Relaxed point defects in AgCuGa2O4 (P-6m2)

Each is one defect in a periodic cell, named by the atoms that it adds and removes. Nearby atoms may have rearranged, and its site needn't be the most stable one. Unless it was free, the lattice is the bulk crystal's, which may come from another functional.

One Ag vacancy (Ag11Cu12Ga24O48, charge -1), relaxed in r2SCAN:
95
Lattice="8.9266 5.1538 0 0 10.3076 0 0 0 11.9235" pbc="T T T"
O 0 0.002 2.093
O 1.486 2.588 2.087
O 4.459 2.577 2.098
O 5.943 5.15 2.088
O 2.975 5.156 2.098
O 1.496 7.729 2.088
O 4.466 7.731 2.098
O 7.44 7.742 2.089
O 2.982 10.304 2.088
O 5.951 10.31 2.098
O 8.926 10.314 2.098
O 7.429 12.883 2.087
Ga 1.456 0.842 3.054
Ga 0 3.438 3.099
Ga 2.968 3.432 3.099
Ga 5.951 3.437 3.099
Ga 1.487 6.024 3.1
Ga 4.472 6.011 3.1
Ga 7.471 5.996 3.055
Ga 0 8.629 3.054
Ga 2.976 8.591 3.099
Ga 5.958 8.586 3.099
Ga 4.455 11.165 3.1
Ga 7.44 11.178 3.1
O 0.001 1.74 4.114
O 2.959 1.709 4.102
O 1.487 4.304 4.11
O 4.457 4.291 4.109
O 7.422 4.285 4.114
O 0 6.893 4.102
O 2.984 6.87 4.11
O 5.97 6.863 4.103
O 1.507 9.439 4.114
O 4.471 9.445 4.11
O 7.441 9.458 4.11
O 5.944 12.024 4.11
Cu 0.002 1.748 5.96
Cu 2.948 1.702 5.959
Cu 1.485 4.305 5.96
Cu 4.458 4.29 5.96
Cu 0 6.904 5.96
Cu 2.985 6.871 5.96
Cu 5.978 6.857 5.96
Cu 1.514 9.435 5.96
Cu 4.47 9.443 5.96
Cu 7.442 9.459 5.96
Cu 5.943 12.025 5.96
Cu 7.414 14.587 5.961
O 0.001 1.738 7.806
O 2.958 1.708 7.816
O 1.487 4.303 7.811
O 4.457 4.289 7.81
O 7.422 4.284 7.807
O 0 6.891 7.817
O 2.984 6.868 7.81
O 5.969 6.862 7.817
O 1.506 9.438 7.806
O 4.471 9.444 7.811
O 7.44 9.457 7.81
O 5.944 12.023 7.811
Ga 0 3.437 8.821
Ga 2.968 3.429 8.82
Ga 5.95 3.436 8.821
Ga 1.486 6.022 8.82
Ga 4.473 6.009 8.82
Ga 2.976 8.589 8.821
Ga 5.959 8.583 8.82
Ga 4.453 11.163 8.82
Ga 7.44 11.176 8.82
Ga 1.457 0.841 8.865
Ga 7.47 5.995 8.865
Ga 0 8.625 8.866
O 0 0 9.824
O 1.486 2.586 9.833
O 4.459 2.575 9.822
O 5.943 5.148 9.832
O 0 5.159 9.822
O 2.975 5.154 9.821
O 1.497 7.727 9.832
O 4.466 7.728 9.821
O 7.44 7.74 9.832
O 2.983 10.301 9.832
O 5.951 10.308 9.821
O 7.43 12.881 9.833
Ag 1.464 2.542 11.921
Ag 4.462 2.576 11.921
Ag 0 5.156 11.921
Ag 2.975 5.152 11.921
Ag 5.992 5.151 11.922
Ag 4.465 7.73 11.921
Ag 7.461 7.696 11.922
Ag 1.469 7.768 11.922
Ag 2.934 10.306 11.922
Ag 5.953 10.31 11.921
Ag 7.458 12.924 11.921

One Ga vacancy (Ag12Cu12Ga23O48, charge -3), loosely relaxed in r2SCAN:
95
Lattice="8.9266 5.1538 0 0 10.3076 0 0 0 11.9235" pbc="T T T"
Ag 1.486 2.585 0.002
Ag 4.461 2.578 0.002
Ag 0.001 5.15 0.023
Ag 2.975 5.153 0.024
Ag 5.955 5.155 0.023
Ag 8.918 5.151 0.002
Ag 1.485 7.732 0.001
Ag 4.46 7.734 0.023
Ag 7.44 7.73 0.002
Ag 2.98 10.303 0.003
Ag 5.946 10.309 0.023
Ag 7.439 12.886 0.023
O 1.485 2.78 2.001
O 8.747 5.053 2
O 3.144 10.21 2.004
O 4.483 2.592 2.065
O 2.984 5.172 2.103
O 5.928 5.158 2.102
O 1.483 7.705 2.065
O 4.465 7.716 2.103
O 7.412 7.746 2.065
O 5.964 10.312 2.103
O 8.911 10.323 2.102
O 7.428 12.868 2.102
Ga 0.04 3.361 3.093
Ga 2.931 3.362 3.093
Ga 5.947 3.436 3.101
Ga 1.484 6.015 3.102
Ga 4.46 6.014 3.106
Ga 7.523 6.015 3.093
Ga 5.949 8.59 3.102
Ga 0.041 8.664 3.092
Ga 2.927 8.664 3.093
Ga 4.374 11.17 3.092
Ga 7.436 11.168 3.107
O 1.487 4.315 4.124
O 4.468 4.31 4.106
O 7.421 4.285 4.123
O 2.982 6.86 4.106
O 5.936 6.87 4.105
O 4.478 9.439 4.123
O 7.432 9.462 4.105
O 5.964 12.025 4.106
O 8.916 12.013 4.106
O 3.135 1.812 4.166
O 8.767 6.963 4.164
O 1.484 9.264 4.165
Cu 4.457 4.291 5.945
Cu 0.001 6.878 5.946
Cu 2.968 6.878 5.946
Cu 5.956 6.872 5.945
Cu 7.439 9.443 5.945
Cu 5.94 12.028 5.946
Cu 3.03 1.754 5.953
Cu 1.489 4.303 5.956
Cu 7.437 4.295 5.956
Cu 8.871 6.899 5.951
Cu 1.479 9.389 5.952
Cu 4.465 9.449 5.956
O 2.975 1.719 7.814
O 1.488 4.298 7.816
O 4.462 4.297 7.812
O 7.436 4.294 7.816
O 2.975 6.873 7.812
O 5.95 6.872 7.812
O 8.925 6.873 7.813
O 1.487 9.449 7.814
O 4.464 9.449 7.816
O 7.439 9.45 7.812
O 5.95 12.026 7.813
O 8.925 12.026 7.812
Ga 1.487 0.86 8.808
Ga 0 3.434 8.818
Ga 2.973 3.435 8.818
Ga 5.951 3.438 8.819
Ga 1.487 6.012 8.819
Ga 4.462 6.014 8.82
Ga 7.441 6.013 8.818
Ga 0 8.593 8.818
Ga 2.973 8.593 8.818
Ga 5.949 8.591 8.819
Ga 4.46 11.168 8.819
Ga 7.438 11.167 8.82
O 0.004 0.003 9.818
O 1.487 2.572 9.818
O 4.465 2.58 9.818
O 2.975 5.154 9.824
O 5.95 5.156 9.824
O 1.486 7.728 9.817
O 4.46 7.731 9.824
O 7.435 7.733 9.818
O 2.97 10.311 9.818
O 5.949 10.309 9.825
O 8.925 10.307 9.824
O 7.439 12.885 9.824

One Ga vacancy (Ag12Cu12Ga23O48, charge -2, atomic moments summing to 1.1 μB), loosely relaxed in r2SCAN:
95
Lattice="8.9266 5.1538 0 0 10.3076 0 0 0 11.9235" pbc="T T T"
Ag 1.486 2.584 0.002
Ag 4.46 2.576 0.004
Ag 0.001 5.151 0.024
Ag 2.975 5.152 0.024
Ag 5.953 5.154 0.024
Ag 8.919 5.151 0.001
Ag 1.486 7.733 0.004
Ag 4.46 7.735 0.024
Ag 7.439 7.73 0.004
Ag 2.979 10.305 0.003
Ag 5.946 10.308 0.024
Ag 7.439 12.885 0.024
O 1.483 2.772 2.005
O 8.755 5.059 2.005
O 3.137 10.213 2.008
O 4.481 2.591 2.075
O 2.985 5.169 2.108
O 5.929 5.158 2.108
O 1.484 7.707 2.075
O 4.466 7.715 2.107
O 7.413 7.745 2.073
O 5.964 10.313 2.107
O 8.912 10.324 2.107
O 7.429 12.868 2.108
Ga 0.04 3.365 3.085
Ga 2.928 3.364 3.082
Ga 5.95 3.437 3.097
Ga 1.486 6.012 3.097
Ga 4.46 6.014 3.103
Ga 7.521 6.013 3.084
Ga 5.947 8.592 3.098
Ga 0.038 8.665 3.082
Ga 2.933 8.664 3.085
Ga 4.376 11.165 3.084
Ga 7.436 11.167 3.103
O 1.487 4.313 4.134
O 4.468 4.307 4.113
O 7.423 4.286 4.134
O 2.981 6.861 4.113
O 5.938 6.87 4.111
O 4.477 9.439 4.134
O 7.433 9.46 4.111
O 5.962 12.026 4.113
O 8.917 12.015 4.112
O 3.135 1.812 4.173
O 8.766 6.964 4.172
O 1.485 9.261 4.173
Cu 4.455 4.285 5.944
Cu 0.004 6.885 5.944
Cu 2.967 6.88 5.946
Cu 5.961 6.874 5.945
Cu 7.441 9.441 5.945
Cu 5.937 12.029 5.945
Cu 3.063 1.771 5.951
Cu 1.487 4.309 5.957
Cu 7.434 4.292 5.957
Cu 8.834 6.927 5.95
Cu 1.485 9.343 5.951
Cu 4.471 9.442 5.958
O 2.976 1.72 7.803
O 1.487 4.298 7.809
O 4.461 4.295 7.803
O 7.437 4.295 7.808
O 2.975 6.873 7.805
O 5.95 6.871 7.804
O 8.923 6.874 7.802
O 1.486 9.447 7.803
O 4.463 9.449 7.811
O 7.439 9.451 7.805
O 5.949 12.026 7.804
O 8.924 12.028 7.804
Ga 1.486 0.86 8.81
Ga 2.973 3.435 8.825
Ga 5.949 3.437 8.824
Ga 1.487 6.014 8.823
Ga 4.462 6.014 8.823
Ga 7.438 6.015 8.825
Ga -0.001 8.591 8.825
Ga 2.974 8.592 8.825
Ga 5.95 8.591 8.822
Ga 8.925 8.59 8.824
Ga 4.46 11.167 8.825
Ga 7.437 11.167 8.823
O 0.004 0.004 9.811
O 1.486 2.572 9.811
O 4.463 2.579 9.815
O 2.975 5.155 9.819
O 5.95 5.155 9.819
O 1.486 7.73 9.815
O 4.462 7.731 9.82
O 7.436 7.733 9.816
O 2.968 10.312 9.812
O 5.95 10.309 9.82
O 8.925 10.309 9.82
O 7.438 12.885 9.819

One interstitial O atom (Ag12Cu12Ga24O49, charge -2), loosely relaxed in r2SCAN:
97
Lattice="8.9266 5.1538 0 0 10.3076 0 0 0 11.9235" pbc="T T T"
Ag 4.402 2.546 0.019
Ag 5.851 5.114 0.032
Ag 2.991 5.261 0.032
Ag 4.546 7.672 0.032
Ag 7.503 7.692 0.016
Ag 1.484 7.802 0.018
Ag 6.045 10.264 0.032
Ag 8.914 10.412 0.031
Ag 7.353 12.815 0.032
O 1.479 0.86 0.268
Ga 1.483 0.86 2.131
O 4.465 2.579 2.11
O 2.983 5.166 2.126
O 5.937 5.155 2.126
O 1.486 7.728 2.11
O 4.467 7.719 2.128
O 7.436 7.731 2.107
O 5.963 10.309 2.127
O 8.918 10.318 2.127
O 7.432 12.871 2.126
O 1.49 2.74 2.152
O 3.112 10.229 2.154
O 8.785 15.377 2.154
Ga 5.942 3.43 3.105
Ga 1.488 6.023 3.105
Ga 4.464 6.013 3.12
Ga 5.96 8.584 3.104
Ga 7.438 11.165 3.12
Ga 0.002 3.424 3.188
Ga 2.975 3.424 3.191
Ga 7.45 6.016 3.189
Ga 0.009 8.595 3.191
Ga 2.966 8.596 3.19
Ga 4.452 11.171 3.19
O 3.066 1.77 4.146
O 4.474 4.312 4.139
O 2.986 6.854 4.138
O 5.935 6.872 4.137
O 8.845 6.919 4.139
O 1.488 9.344 4.145
O 7.431 9.463 4.137
O 5.971 12.024 4.138
O 8.917 12.007 4.138
O 1.489 4.351 4.157
O 4.513 9.42 4.157
O 7.39 14.572 4.158
Cu 8.92 6.877 5.949
Cu 2.986 1.725 5.954
Cu 4.469 4.312 5.983
Cu 1.49 4.386 5.984
Cu 2.984 6.859 5.983
Cu 5.934 6.871 5.982
Cu 1.488 9.436 5.953
Cu 4.539 9.406 5.984
Cu 7.43 9.464 5.983
Cu 5.966 12.024 5.983
Cu 8.914 12.012 5.983
Cu 7.359 14.554 5.984
O 2.98 1.723 7.794
O 4.455 4.301 7.835
O 7.385 4.265 7.817
O 1.487 4.356 7.817
O 2.981 6.877 7.834
O 5.949 6.865 7.834
O 8.92 6.877 7.79
O 1.487 9.443 7.793
O 4.513 9.421 7.817
O 7.444 9.454 7.834
O 5.95 12.019 7.835
O 8.917 12.03 7.834
Ga 1.485 0.86 8.844
Ga 0.005 3.439 8.801
Ga 2.967 3.439 8.803
Ga 4.462 6.014 8.847
Ga 7.439 6.007 8.801
Ga 2.978 8.596 8.804
Ga 4.459 11.161 8.804
Ga 7.437 11.168 8.847
Ga 8.919 13.75 8.803
Ga 5.935 3.429 8.861
Ga 1.486 6.03 8.861
Ga 5.962 8.583 8.86
O 1.485 2.615 9.737
O 8.893 5.137 9.735
O 3.005 10.291 9.738
O 4.446 2.57 9.834
O 2.976 5.168 9.847
O 5.937 5.151 9.846
O 1.485 7.749 9.834
O 4.47 7.724 9.846
O 7.452 7.723 9.833
O 5.961 10.305 9.846
O 8.922 10.321 9.845
O 7.426 12.877 9.848
Ag 1.496 2.993 11.861
Ag 3.331 10.106 11.864
Ag 8.565 15.245 11.86

One interstitial O atom (Ag12Cu12Ga24O49, charge -1, atomic moments summing to 0.9 μB), loosely relaxed in r2SCAN:
97
Lattice="8.9266 5.1538 0 0 10.3076 0 0 0 11.9235" pbc="T T T"
Ag 5.878 5.144 0.024
Ag 3.014 5.262 0.026
Ag 4.513 7.724 0.023
Ag 7.496 7.698 0.009
Ag 1.49 7.758 0.014
Ag 5.982 10.269 0.023
Ag 8.897 10.379 0.024
Ag 7.363 12.801 0.026
Ag 4.441 12.867 0.014
O 1.312 0.962 0.496
O 4.466 2.585 2.11
O 1.513 2.784 2.119
O 2.989 5.187 2.124
O 5.924 5.153 2.121
O 1.483 7.724 2.11
O 4.473 7.721 2.125
O 7.437 7.732 2.106
O 3.09 10.24 2.113
O 5.965 10.304 2.125
O 8.913 10.332 2.122
O 7.417 12.857 2.124
O 8.763 15.337 2.118
Ga 1.46 0.877 2.642
Ga 0.005 3.446 3.141
Ga 5.942 3.43 3.108
Ga 1.488 6.024 3.108
Ga 4.463 6.023 3.125
Ga 7.434 6.004 3.14
Ga 2.974 8.601 3.144
Ga 5.957 8.586 3.104
Ga 4.453 11.163 3.143
Ga 7.43 11.163 3.125
Ga 2.981 3.449 3.165
Ga 8.918 13.733 3.164
O 0.038 1.697 4.04
O 2.954 1.713 4.068
O 4.464 4.304 4.139
O 2.977 6.88 4.136
O 5.96 6.87 4.134
O 4.498 9.429 4.145
O 7.445 9.443 4.134
O 1.482 9.467 4.07
O 5.943 12.021 4.137
O 8.919 12.022 4.14
O 1.486 4.347 4.156
O 7.394 4.272 4.156
Cu 0.085 1.669 5.905
Cu 2.915 1.684 5.918
Cu 1.486 9.513 5.919
Cu 4.476 4.3 5.984
Cu 7.387 4.264 5.985
Cu 1.489 4.356 5.985
Cu 0.001 6.859 5.985
Cu 2.973 6.865 5.98
Cu 5.956 6.875 5.98
Cu 4.512 9.42 5.974
Cu 7.437 9.443 5.979
Cu 5.955 12.031 5.98
O 0.011 1.71 7.779
O 1.494 4.327 7.823
O 4.465 4.296 7.833
O 2.981 6.868 7.828
O 5.96 6.862 7.828
O 1.489 9.441 7.781
O 4.5 9.426 7.809
O 7.451 9.445 7.828
O 2.981 12.026 7.781
O 5.956 12.022 7.827
O 8.926 12.022 7.833
O 7.413 14.58 7.822
Ga 0.014 3.428 8.809
Ga 2.976 3.432 8.808
Ga 4.469 6.013 8.841
Ga 7.451 6.003 8.809
Ga 0.003 8.59 8.808
Ga 2.984 8.591 8.802
Ga 5.965 8.581 8.847
Ga 1.494 11.162 8.829
Ga 4.465 11.157 8.802
Ga 7.441 11.161 8.841
Ga 1.492 6.019 8.852
Ga 5.947 13.736 8.852
O 1.499 2.598 9.785
O 5.95 5.15 9.845
O 0.002 5.155 9.844
O 2.983 5.161 9.847
O 1.493 7.742 9.83
O 4.474 7.724 9.835
O 7.461 7.717 9.825
O 2.999 10.293 9.762
O 5.962 10.301 9.835
O 4.455 12.873 9.83
O 7.435 12.873 9.846
O 8.913 15.439 9.785
Ag 1.552 2.948 11.902
Ag 3.174 10.191 11.88
Ag 8.639 15.22 11.901

One interstitial Ga atom (Ag12Cu12Ga25O48, charge +3), loosely relaxed in r2SCAN:
97
Lattice="8.9266 5.1538 0 0 10.3076 0 0 0 11.9235" pbc="T T T"
O 1.46 2.595 2.081
O 4.432 2.558 2.082
O 5.951 5.12 2.086
O -0.001 5.189 2.082
O 2.977 5.152 2.101
O 1.519 7.742 2.082
O 4.496 7.711 2.081
O 7.467 7.747 2.086
O 0.002 10.306 2.09
O 2.981 10.273 2.08
O 5.952 10.307 2.101
O 7.41 12.898 2.083
Ga 0.001 3.488 3.038
Ga 7.396 6.037 2.971
Ga 0.001 8.533 2.961
Ga 3.023 8.561 3.036
Ga 1.538 11.193 2.956
Ga 5.907 13.715 3.039
Ga 2.972 3.44 3.089
Ga 1.496 6.012 3.089
Ga 4.463 6.005 3.089
Ga 5.956 8.593 3.088
Ga 4.467 11.158 3.089
Ga 7.433 11.166 3.089
O 0.001 1.641 4.147
O 1.475 4.283 4.11
O 4.481 4.286 4.112
O 0.003 6.897 4.088
O 2.977 6.885 4.109
O 5.975 6.858 4.09
O 4.451 9.439 4.109
O 7.454 9.437 4.112
O 1.43 9.481 4.142
O 2.954 12.009 4.087
O 5.955 12.041 4.11
O 7.509 14.64 4.149
Ga 0.034 10.297 5.33
Cu 0.005 6.89 5.936
Cu 5.962 6.866 5.939
Cu 2.959 12.01 5.935
Cu 7.044 4.095 6.006
Cu 1.476 4.32 5.954
Cu 4.441 4.278 5.956
Cu 3.011 6.859 5.955
Cu 8.894 7.328 6.006
Cu 1.916 9.192 6.011
Cu 4.489 9.422 5.954
Cu 7.441 9.479 5.956
Cu 5.925 12.021 5.954
O 2.967 1.715 7.774
O 1.479 4.299 7.787
O 4.46 4.29 7.788
O 7.401 4.28 7.801
O 2.98 6.875 7.789
O 5.953 6.871 7.778
O 8.918 6.912 7.8
O 1.517 9.43 7.799
O 4.462 9.442 7.788
O 7.441 9.454 7.788
O 5.943 12.031 7.787
O 8.924 12.034 7.774
Ga 1.495 0.866 8.807
Ga 2.967 3.438 8.807
Ga 1.487 6.017 8.807
Ga 4.461 6.01 8.811
Ga 7.422 6.022 8.813
Ga 5.951 8.592 8.811
Ga 4.459 11.163 8.806
Ga 7.433 11.172 8.808
Ga 8.924 13.732 8.809
Ga 5.931 3.428 8.856
Ga 2.989 8.581 8.857
Ga 8.923 8.611 8.856
O 1.486 2.577 9.804
O 4.445 2.57 9.806
O 2.971 5.154 9.802
O 5.944 5.157 9.809
O 8.923 5.155 9.762
O 1.483 7.728 9.806
O 4.472 7.725 9.809
O 7.432 7.734 9.808
O 2.974 10.312 9.804
O 5.948 10.31 9.802
O 8.923 10.325 9.807
O 7.437 12.884 9.805
Ag 1.483 2.588 11.891
Ag 4.445 2.567 11.899
Ag 5.944 5.144 11.896
Ag 2.975 5.153 11.905
Ag 1.499 7.727 11.892
Ag 4.479 7.721 11.9
Ag 7.442 7.741 11.896
Ag 0.001 10.306 11.871
Ag 2.984 10.298 11.89
Ag 5.951 10.308 11.905
Ag 8.925 10.327 11.899
Ag 7.427 12.882 11.892

One interstitial Ga atom (Ag12Cu12Ga25O48, charge +2, atomic moments summing to 0.9 μB), loosely relaxed in r2SCAN:
97
Lattice="8.9266 5.1538 0 0 10.3076 0 0 0 11.9235" pbc="T T T"
O 1.476 2.593 2.074
O 5.943 5.133 2.076
O 0.001 5.176 2.082
O 2.976 5.153 2.096
O 1.51 7.733 2.076
O 4.484 7.718 2.081
O 7.452 7.747 2.076
O 0.001 10.307 2.072
O 2.985 10.287 2.076
O 5.951 10.307 2.096
O 4.444 12.872 2.082
O 7.418 12.886 2.074
Ga 0.002 3.469 3.045
Ga 7.406 6.031 2.984
Ga 0 8.548 2.982
Ga 3.007 8.571 3.044
Ga 1.524 11.186 2.982
Ga 5.923 13.725 3.045
Ga 2.975 3.438 3.087
Ga 1.493 6.011 3.088
Ga 4.462 6.009 3.087
Ga 5.953 8.592 3.087
Ga 4.467 11.162 3.088
Ga 7.436 11.165 3.086
O 0.002 1.68 4.106
O 1.481 4.287 4.107
O 4.474 4.289 4.106
O 0.002 6.89 4.087
O 2.978 6.881 4.106
O 5.97 6.86 4.087
O 4.456 9.442 4.106
O 7.449 9.442 4.106
O 1.457 9.466 4.106
O 2.961 12.014 4.087
O 5.954 12.034 4.107
O 7.472 14.619 4.106
Ga 0.011 10.303 5.45
Cu 0 6.885 5.937
Cu 5.964 6.864 5.938
Cu 2.964 12.018 5.937
Cu 6.989 4.048 5.99
Cu 1.491 4.328 5.953
Cu 4.429 4.28 5.952
Cu 3.009 6.849 5.953
Cu 8.911 7.387 5.991
Cu 1.942 9.182 5.993
Cu 4.498 9.431 5.953
Cu 7.435 9.487 5.952
Cu 5.924 12.005 5.953
O 2.971 1.717 7.78
O 1.483 4.302 7.791
O 4.456 4.29 7.79
O 7.391 4.27 7.81
O 2.983 6.871 7.792
O 5.952 6.871 7.781
O 8.923 6.925 7.81
O 1.531 9.423 7.81
O 4.467 9.442 7.792
O 7.439 9.458 7.791
O 5.942 12.025 7.791
O 8.925 12.03 7.78
Ga 1.492 0.863 8.798
Ga 2.969 3.438 8.808
Ga 1.488 6.017 8.807
Ga 4.462 6.009 8.809
Ga 7.429 6.018 8.8
Ga 5.953 8.592 8.809
Ga 4.46 11.163 8.807
Ga 7.434 11.17 8.808
Ga 8.924 13.736 8.798
Ga 5.936 3.43 8.854
Ga 2.986 8.583 8.855
Ga 8.924 8.605 8.854
O 1.493 2.578 9.809
O 4.451 2.572 9.809
O 2.973 5.154 9.807
O 5.943 5.161 9.811
O 8.924 5.155 9.766
O 1.481 7.723 9.81
O 4.47 7.726 9.81
O 7.427 7.733 9.811
O 2.978 10.316 9.81
O 5.949 10.309 9.807
O 8.924 10.319 9.809
O 7.44 12.878 9.809
Ag 1.489 2.583 11.894
Ag 4.455 2.571 11.902
Ag 0 5.164 11.902
Ag 2.975 5.153 11.907
Ag 5.944 5.15 11.895
Ag 1.494 7.725 11.895
Ag 4.472 7.725 11.902
Ag 7.438 7.738 11.895
Ag 0.001 10.307 11.869
Ag 2.983 10.304 11.895
Ag 5.951 10.308 11.907
Ag 7.433 12.879 11.894

O in place of one Ag atom (Ag11Cu12Ga24O49, charge -1), loosely relaxed in r2SCAN:
96
Lattice="8.9266 5.1538 0 0 10.3076 0 0 0 11.9235" pbc="T T T"
Ag 1.439 2.493 0.001
Ag 4.464 2.578 0.001
Ag 2.975 5.152 0.001
Ag 6.052 5.153 0
Ag 7.489 7.646 0.001
Ag 4.464 7.73 0.002
Ag 1.441 7.813 0.002
Ag 2.882 10.308 0.003
Ag 5.952 10.309 0.001
Ag 8.926 10.307 0.001
Ag 7.488 12.97 0
O 1.485 2.585 2.099
O 4.461 2.575 2.098
O 5.947 5.147 2.1
O 0.001 5.157 2.099
O 2.977 5.154 2.099
O 1.498 7.73 2.101
O 4.468 7.729 2.099
O 7.444 7.739 2.101
O 0.002 10.307 2.143
O 2.982 10.3 2.101
O 5.952 10.307 2.099
O 7.431 12.884 2.098
Ga 0.002 3.437 3.102
Ga 2.969 3.431 3.093
Ga 1.489 6.022 3.094
Ga 4.473 6.008 3.094
Ga 7.469 5.996 3.071
Ga 0.002 8.622 3.07
Ga 2.979 8.589 3.103
Ga 5.961 8.585 3.094
Ga 1.461 11.15 3.071
Ga 4.457 11.162 3.094
Ga 7.44 11.176 3.093
Ga 5.952 13.743 3.101
O 0.004 1.745 4.133
O 1.49 4.305 4.112
O 4.456 4.288 4.112
O 0.002 6.884 4.102
O 2.987 6.865 4.112
O 5.964 6.865 4.102
O 1.514 9.434 4.133
O 4.476 9.443 4.112
O 7.441 9.46 4.112
O 2.967 12.019 4.102
O 5.944 12.02 4.111
O 7.418 14.587 4.132
Cu 2.97 1.717 5.947
Cu 5.946 6.874 5.946
Cu 8.924 12.027 5.947
Cu 0.002 1.727 5.971
Cu 1.485 4.299 5.958
Cu 4.454 4.293 5.958
Cu 2.978 6.87 5.958
Cu 1.495 9.445 5.972
Cu 4.463 9.446 5.959
Cu 7.435 9.457 5.958
Cu 5.944 12.024 5.958
Cu 7.429 14.595 5.97
O 2.982 1.726 7.8
O 1.482 4.291 7.81
O 4.461 4.296 7.808
O 7.452 4.305 7.822
O 2.967 6.875 7.809
O 5.933 6.88 7.798
O 8.922 6.852 7.824
O 7.435 9.446 7.808
O 1.464 9.46 7.826
O 4.454 9.451 7.81
O 5.949 12.029 7.809
O 8.922 12.012 7.799
Ga 1.512 0.877 8.814
Ga 2.974 3.44 8.823
Ga 5.95 3.44 8.826
Ga 1.483 6.009 8.823
Ga 4.453 6.015 8.822
Ga 7.403 6.031 8.811
Ga 2.966 8.592 8.828
Ga 5.942 8.594 8.823
Ga 8.92 8.586 8.826
Ga 4.463 11.169 8.823
Ga 7.432 11.163 8.822
Ga 8.921 13.71 8.813
O 1.486 2.575 9.815
O 4.46 2.579 9.819
O 2.97 5.155 9.818
O 5.944 5.159 9.811
O 8.917 5.155 9.825
O 1.478 7.729 9.814
O 4.455 7.733 9.819
O 7.429 7.73 9.811
O 2.97 10.313 9.815
O 5.946 10.309 9.818
O 8.921 10.306 9.82
O 7.437 12.883 9.813
O 8.9 5.157 11.334

O in place of one Cu atom (Ag12Cu11Ga24O49, charge -1), loosely relaxed in r2SCAN:
96
Lattice="8.9266 5.1538 0 0 10.3076 0 0 0 11.9235" pbc="T T T"
Ag 1.511 2.596 0.002
Ag 4.485 2.604 0.005
Ag 0.01 5.141 0.014
Ag 3.005 5.167 0.005
Ag 1.495 7.731 0.016
Ag 4.452 7.752 0.012
Ag 2.965 10.331 0.013
Ag 5.952 10.323 0.016
Ag 7.449 12.873 0.01
O 1.541 2.615 2.086
O 4.491 2.598 2.097
O 0.018 5.155 2.118
O 3.001 5.179 2.098
O 5.99 5.187 2.091
O 1.505 7.728 2.106
O 4.452 7.764 2.09
O 7.435 7.765 2.066
O 0.018 10.299 2.065
O 2.98 10.333 2.118
O 5.952 10.338 2.105
O 7.456 12.868 2.086
Ga 1.471 0.895 3.132
Ga 0.017 3.415 3.133
Ga 3 3.457 3.11
Ga 5.978 3.46 3.08
Ga 1.507 6.015 3.113
Ga 4.49 6.036 3.088
Ga 0.024 8.601 3.063
Ga 2.984 8.613 3.116
Ga 5.967 8.618 3.061
Ga 4.468 11.192 3.113
Ga 7.458 11.174 3.115
Ga 7.484 6.047 3.169
O 0.022 1.738 4.06
O 3.006 1.744 4.125
O 1.52 4.318 4.126
O 4.496 4.319 4.101
O 0.018 6.884 4.124
O 2.995 6.887 4.12
O 5.931 6.949 4.09
O 1.501 9.449 4.119
O 4.479 9.468 4.124
O 7.441 9.47 4.12
O 5.968 12.045 4.12
O 7.483 14.552 4.089
Cu 4.464 4.293 5.958
Cu 1.56 4.353 5.973
Cu 0.01 6.886 5.978
Cu 2.971 6.872 5.971
Cu 5.822 7.129 5.955
Cu 1.517 9.382 5.966
Cu 4.497 9.462 5.978
Cu 7.398 9.514 5.968
Cu 5.944 12.04 5.971
Cu 3.059 12.071 5.973
Cu 7.559 14.351 5.953
O 6.865 5.684 6.25
O 2.986 1.731 7.818
O 0.046 1.75 7.798
O 1.501 4.303 7.818
O 4.46 4.296 7.809
O 0.027 6.845 7.83
O 2.965 6.877 7.821
O 5.798 7.085 7.805
O 1.511 9.427 7.81
O 4.454 9.493 7.831
O 7.428 9.486 7.811
O 5.946 12.019 7.821
O 7.533 14.361 7.805
Ga 7.407 5.995 8.329
Ga 1.436 0.877 8.802
Ga 2.979 3.442 8.823
Ga 1.493 5.992 8.837
Ga 4.465 6.036 8.821
Ga 8.913 8.543 8.806
Ga 2.978 8.608 8.826
Ga 4.443 11.189 8.837
Ga 7.453 11.166 8.829
Ga 5.966 13.738 8.827
Ga 0.042 8.567 8.898
Ga 5.95 8.643 8.903
O 6.015 5.195 9.676
O 1.517 2.597 9.847
O 4.478 2.6 9.839
O 0.007 5.137 9.838
O 3 5.163 9.837
O 7.415 7.758 9.806
O 0.002 10.28 9.797
O 2.96 10.327 9.836
O 1.512 7.707 9.853
O 4.432 7.756 9.865
O 5.938 10.348 9.852
O 7.443 12.85 9.866
Ag 6.015 5.199 11.84
Ag 0.004 0.014 11.882
Ag 7.45 7.738 11.886
